Relaxed structures: amorphous Si68B16Zr16 oxide

A learned potential made each cell by melting and quenching, and DFT then relaxed it at 0 K.

A cell of the glass, with its volume free (B4O64Si23Zr6), relaxed in r2SCAN+rVV10:
97
Lattice="11.5532 0 0 0 11.5532 0 0 0 11.5532" pbc="T T T"
O 0.68 3.805 0.242
O 10.207 8.126 0.203
B 1.596 2.786 0.359
O 1.115 6.51 0.523
O 10.537 0.708 0.672
O 7.15 8.886 0.837
O 7.677 11.535 0.763
Zr 1.508 8.526 0.862
O 1.044 10.527 0.896
O 1.349 1.652 1.047
O 9.459 3.762 1.061
O 5.032 3.092 1.306
Si 0.412 0.359 1.393
Zr 7.288 7.058 1.592
Si 7.747 10.188 1.62
O 6.337 5.344 1.768
O 3.213 8.224 1.871
Si 10.085 8.438 1.868
O 9.309 9.87 2.003
B 9.856 3.64 2.349
O 0.037 8.395 2.34
Si 5.486 4.157 2.433
O 9.01 7.339 2.477
O 10.978 4.271 2.806
O 0.244 0.385 3.03
O 4.09 4.714 3.023
O 6.862 10.356 2.993
O 5.751 7.889 3.053
O 9.069 2.868 3.189
Si 4.03 8.098 3.218
O 6.432 3.472 3.55
Si 5.962 9.39 3.895
O 4.329 9.559 3.928
O 1.653 5.069 4.034
O 2.621 0.713 4.139
Si 7.878 3.193 4.221
Si 0.329 4.15 4.151
Si 3.228 5.351 4.226
O 3.483 6.961 4.217
Si 1.022 1.032 4.278
O 0.783 2.624 4.336
O 5.195 0.953 4.901
O 8.351 4.496 5.081
O 7.67 1.897 5.18
Si 3.645 0.81 5.376
O 11.005 4.642 5.424
O 6.555 9.19 5.353
O 3.804 4.72 5.588
O 0.589 0.442 5.729
Si 6.284 1.592 5.939
O 3.265 2.182 6.207
Si 9.568 4.662 6.151
O 3.567 11.095 6.392
O 5.687 2.993 6.533
Si 4.13 3.506 6.611
O 9.4 6.03 6.992
O 6.483 0.503 7.126
O 9.422 3.444 7.2
Si 0.522 0.535 7.342
Zr 7.053 9.029 7.253
O 8.809 9.806 7.42
O 9.111 0.895 7.808
O 11.474 1.965 7.831
O 7.174 7.156 7.792
O 11.163 10.848 7.846
Si 3.217 11.094 7.987
Si 9.92 2.264 8.143
O 3.815 4.11 8.057
O 1.893 0.417 8.154
Si 9.604 10.934 8.24
Si 8.483 6.359 8.293
O 3.089 9.599 8.5
Si 5.958 0.061 8.603
O 6.21 10.035 8.716
O 4.39 0.353 8.772
O 3.621 7.39 9.011
O 8.138 5.022 9.129
O 9.326 7.371 9.299
Zr 3.361 5.492 9.379
B 2.968 8.554 9.391
O 6.837 0.887 9.718
O 9.687 2.581 9.749
O 1.463 5.269 9.754
O 9.382 10.891 9.844
B 6.442 2.012 10.424
O 5.188 2.459 10.358
O 2.26 8.638 10.535
O 10.587 5.578 10.742
Zr 8.753 4.148 10.823
Si 9.642 6.958 10.824
O 4.434 4.924 10.951
Zr 8.983 0.798 11.095
O 7.455 2.589 11.144
Si 0.649 5.307 11.155
O 2.826 2.925 11.319
Si 4.358 3.372 11.419
O 8.312 6.252 11.501

A cell of the glass, with its volume free (B6O65Si23Zr5), relaxed in r2SCAN+rVV10:
99
Lattice="11.3207 0 0 0 11.3207 0 0 0 11.3207" pbc="T T T"
Si 4.565 5.289 0.057
Si 5.864 2.497 0.335
Si 4.156 9.715 0.303
Si 1.813 4.243 0.404
O 2.802 10.62 0.438
O 0.393 0.299 0.453
O 9.577 1.9 0.9
O 3.219 4.904 0.897
O 4.596 1.746 0.993
O 5.55 6.197 0.98
O 7.066 2.582 1.42
O 0.81 3.578 1.43
O 4.829 9.507 1.749
Si 8.497 2.188 2.07
B 5.893 5.989 2.306
Si 4.016 1.71 2.515
O 2.435 1.692 2.567
O 7.175 6.018 2.752
O 9.054 3.485 2.852
O 8.422 0.937 3.117
O 4.687 0.403 3.224
O 4.596 3.057 3.235
O 4.869 5.705 3.192
Si 4.846 10.121 3.241
Zr 0.871 2.787 3.263
O 2.475 4.576 3.553
O 10.918 1.342 3.7
Si 4.075 4.467 3.831
O 0.204 4.69 3.892
Zr 8.282 4.876 3.964
B 1.37 5.273 4.1
O 3.581 9.457 4.059
O 6.178 9.677 4.064
Si 9.545 0.787 4.326
O 6.849 3.965 4.934
O 1.685 6.389 4.86
O 9.768 10.597 4.882
O 2.082 11.098 4.914
B 2.87 10.012 5.058
O 1.759 2.516 5.159
O 4.32 4.443 5.445
O 9.038 1.788 5.527
O 9.435 5.279 5.527
O 8.485 7.63 5.736
Si 6.2 9.704 5.701
Si 1.835 1.127 5.849
Si 5.676 3.785 6.045
B 2.051 6.111 6.147
O 5.22 10.96 6.063
O 5.389 8.355 6.211
Zr 9.469 9.281 6.332
O 5.391 2.231 6.394
O 2.964 9.426 6.367
O 7.593 9.979 6.417
Si 9.111 6.405 6.623
O 3.133 6.781 6.671
O 1.366 5.164 6.847
O 0.691 0.648 6.922
O 3.122 0.897 6.9
Si 3.948 8.14 6.879
Si 4.761 0.886 6.95
Si 9.321 2.312 7.029
O 10.686 3.188 7.012
O 0.395 9.321 7.178
O 10.308 7.254 7.337
O 6.169 4.555 7.388
O 8.135 3.268 7.594
B 7.53 4.5 7.612
Si 0.524 4.084 7.687
O 8.206 5.683 7.769
Zr 1.694 10.558 7.824
O 9.29 0.968 7.96
O 1.613 2.987 8.219
O 4.989 0.578 8.506
O 4.041 8.36 8.485
O 9.528 9.655 8.457
O 11.162 4.852 8.935
Zr 11.201 8.162 8.947
Si 8.894 11.076 8.957
O 7.313 10.849 9.132
O 1.769 7.407 9.194
O 2.013 0.722 9.623
Si 1.446 2.284 9.644
Si 5.978 0.189 9.718
Si 3.317 7.463 9.68
O 0.991 9.877 9.778
B 0.015 5.644 10.048
O 4.074 6.051 10.007
O 11.194 2.161 10.079
O 10.569 6.775 10.171
O 9.539 0.079 10.395
O 6.397 1.552 10.46
O 2.33 3.073 10.704
O 5.209 10.446 10.652
Si 1.545 10.985 10.856
O 0.984 5.394 10.96
O 3.6 8.334 11.02
Si 10.466 1.159 11.144
O 5.422 3.936 11.058

A cell of the glass, with its volume free (B6O67Si23Zr6), relaxed in r2SCAN+rVV10:
102
Lattice="11.2737 0 0 0 11.2737 0 0 0 11.2737" pbc="T T T"
O 10.689 2.476 0.009
O 8.639 7.177 0.363
O 1.874 0.949 0.664
O 5.966 1.51 0.8
O 6.323 10.396 0.941
O 0.494 4.607 1.014
O 4.505 5.491 1.124
B 6.582 0.409 1.351
O 7.96 3.362 1.452
O 1.74 9.841 1.597
Si 1.213 0.087 1.841
O 2.714 7.415 1.858
Si 8.479 7.743 1.867
O 9.02 9.263 1.919
O 10.916 0.246 2.137
Si 3.581 6.095 2.341
O 6.933 7.689 2.346
O 7.493 0.597 2.363
Si 0.996 4.35 2.528
Si 2.63 8.869 2.521
O 2.453 5.012 2.721
O 9.369 6.742 2.772
O 1.13 2.754 2.852
O 4.094 9.418 3.009
Zr 9.256 10.829 3.052
O 2.106 0.624 3.203
Zr 7.424 2.722 3.199
B 2.144 2.032 3.386
O 5.476 2.857 3.507
O 11.141 4.905 3.528
O 4.514 6.598 3.541
B 4.498 2.119 4.033
O 3.188 2.598 4.015
Si 10.331 6.234 3.953
Zr 5.924 7.953 3.998
O 1.872 9.145 4.015
O 0.173 7.352 4.241
O 8.681 1.428 4.323
O 7.772 4.32 4.303
O 10.5 9.896 4.33
O 4.717 0.86 4.537
O 7.487 9.556 4.527
Si 0.373 8.854 4.733
Zr 3.524 10.602 4.662
O 6.904 6.727 5.175
O 9.484 6.004 5.291
Si 7.948 5.491 5.401
O 4.72 9.168 5.621
Si 8.652 1.454 5.949
Si 7.981 9.691 6.054
O 2.273 10.938 6.124
O 0.616 8.941 6.321
O 10.117 2.007 6.367
O 8.465 11.195 6.421
O 7.44 2.345 6.564
O 8.972 8.612 6.707
O 7.826 4.902 6.903
Si 1.24 10.199 7.117
Si 5.111 9.384 7.192
O 6.744 9.418 7.203
O 0.168 0.031 7.574
Si 11.012 1.584 7.632
Si 7.123 3.618 7.567
O 5.522 4.033 7.609
O 1.025 2.569 7.741
O 4.45 10.779 7.677
O 4.622 8.198 8.152
O 1.949 9.542 8.402
O 3.001 4.162 8.527
O 4.479 1.937 8.59
Zr 8.36 8.386 8.627
Si 4.485 3.535 8.728
O 10.065 1.727 8.916
Si 4.401 0.407 9.029
Si 1.645 3.39 8.992
O 7.513 3.265 9.081
O 8.357 6.489 9.177
O 9.799 9.431 9.395
B 1.676 8.803 9.526
O 0.524 4.338 9.672
Si 4.131 7.869 9.667
O 2.532 7.772 9.827
O 5.724 11.252 9.832
O 3.105 0.22 10.005
O 4.814 6.443 9.964
O 7.069 9.013 9.993
O 2.118 2.37 10.147
B 10.825 9.903 10.118
O 4.993 3.854 10.296
O 0.635 9.08 10.336
Si 9.981 1.265 10.462
O 10.843 11.17 10.649
B 2.356 1.151 10.692
Si 8.368 5.924 10.677
O 4.611 9.001 10.727
Si 5.974 9.905 10.722
O 8.441 1.172 10.887
O 9.482 4.769 10.857
Zr 7.189 2.724 11.031
Si 10.928 4.057 11.029
Si 5.272 5.329 11.002
O 6.907 5.235 11.105

A cell of the glass, with its volume free (B4O66Si24Zr6), relaxed in r2SCAN+rVV10:
100
Lattice="11.4015 0 0 0 11.4015 0 0 0 11.4015" pbc="T T T"
O 6.403 3.467 0.105
Si 6.702 5.049 0.138
O 10.776 5.799 0.257
O 4.917 10.204 0.435
O 8.207 5.44 0.479
Si 6.384 10.909 0.586
O 2.321 1.646 0.814
O 3.682 3.89 0.88
O 5.591 5.701 1.103
O 1.789 6.425 1.211
Si 9.62 5.315 1.288
Zr 10.912 10.646 1.253
Si 8.949 2.331 1.458
O 9.714 3.747 1.692
O 0.976 9.478 1.663
Si 4.538 4.764 1.942
O 9.856 1.092 2.012
O 7.016 11.057 2.066
O 7.506 2.347 2.185
B 2.105 5.678 2.309
O 4.842 1.389 2.45
O 9.632 6.285 2.566
Zr 2.815 1.074 2.697
O 3.425 5.607 2.737
O 7.743 8.567 2.809
O 0.854 0.285 2.9
O 5.462 3.877 2.916
O 1.152 4.867 2.878
Si 6.053 2.358 2.954
O 10.168 10.007 2.984
Si 6.925 9.875 3.178
O 5.336 9.604 3.261
O 2.337 7.921 3.608
O 2.471 2.696 3.731
Zr 9.418 7.877 3.677
Zr 1.008 9.518 3.681
O 2.992 10.647 3.915
Zr 10.545 0.917 4.014
O 11.293 2.714 3.971
Si 1.181 3.668 3.993
O 11.179 8.112 4.395
O 6.378 2.035 4.5
Si 4.353 9.952 4.482
O 7.466 10.416 4.63
O 8.957 1.597 4.955
Si 2.872 7.743 5.098
O 4.253 8.54 5.299
O 1.138 4.367 5.449
O 11.345 10.966 5.444
O 8.636 7.097 5.49
O 5.055 10.986 5.518
Si 7.54 1.951 5.607
O 2.878 6.306 5.832
O 1.815 8.739 5.929
Si 6.596 10.77 5.972
O 7.557 3.339 6.451
Si 1.625 5.48 6.475
O 7.154 0.728 6.627
B 8.576 6.441 6.557
B 11.2 10.583 6.75
O 0.465 6.602 6.822
O 6.712 9.503 6.946
Si 0.78 8.184 7.058
O 10.96 9.248 7.092
O 8.476 5.767 7.62
O 11.3 0.096 7.784
O 2.082 4.704 7.802
Zr 7.778 3.848 8.281
O 5.909 7.371 8.289
O 1.597 8.294 8.448
Si 6.53 8.895 8.41
O 9.255 2.686 8.774
B 0.115 0.028 9.142
O 6.458 2.646 9.093
O 8.039 8.94 9.067
Si 2.503 4.894 9.338
O 3.999 5.581 9.308
O 5.41 9.74 9.256
O 8.607 0.101 9.476
Si 5.27 6.548 9.546
Si 9.415 1.473 9.842
O 0.842 10.478 9.78
Si 1.502 9.003 9.89
O 10.978 0.998 9.971
O 6.505 5.526 9.962
O 2.357 3.473 10.096
O 1.466 5.861 10.065
Si 8.539 10.022 10.202
O 2.987 9.281 10.413
O 4.347 2.002 10.552
Si 5.928 2.232 10.556
Si 4.572 9.231 10.577
O 4.974 7.648 10.701
O 0.618 8.069 10.867
O 9.873 9.871 11.092
O 6.513 0.891 11.202
O 8.922 2.089 11.251
Si 3.12 2.719 11.313
O 7.341 9.854 11.258
Si 0.785 6.531 11.357
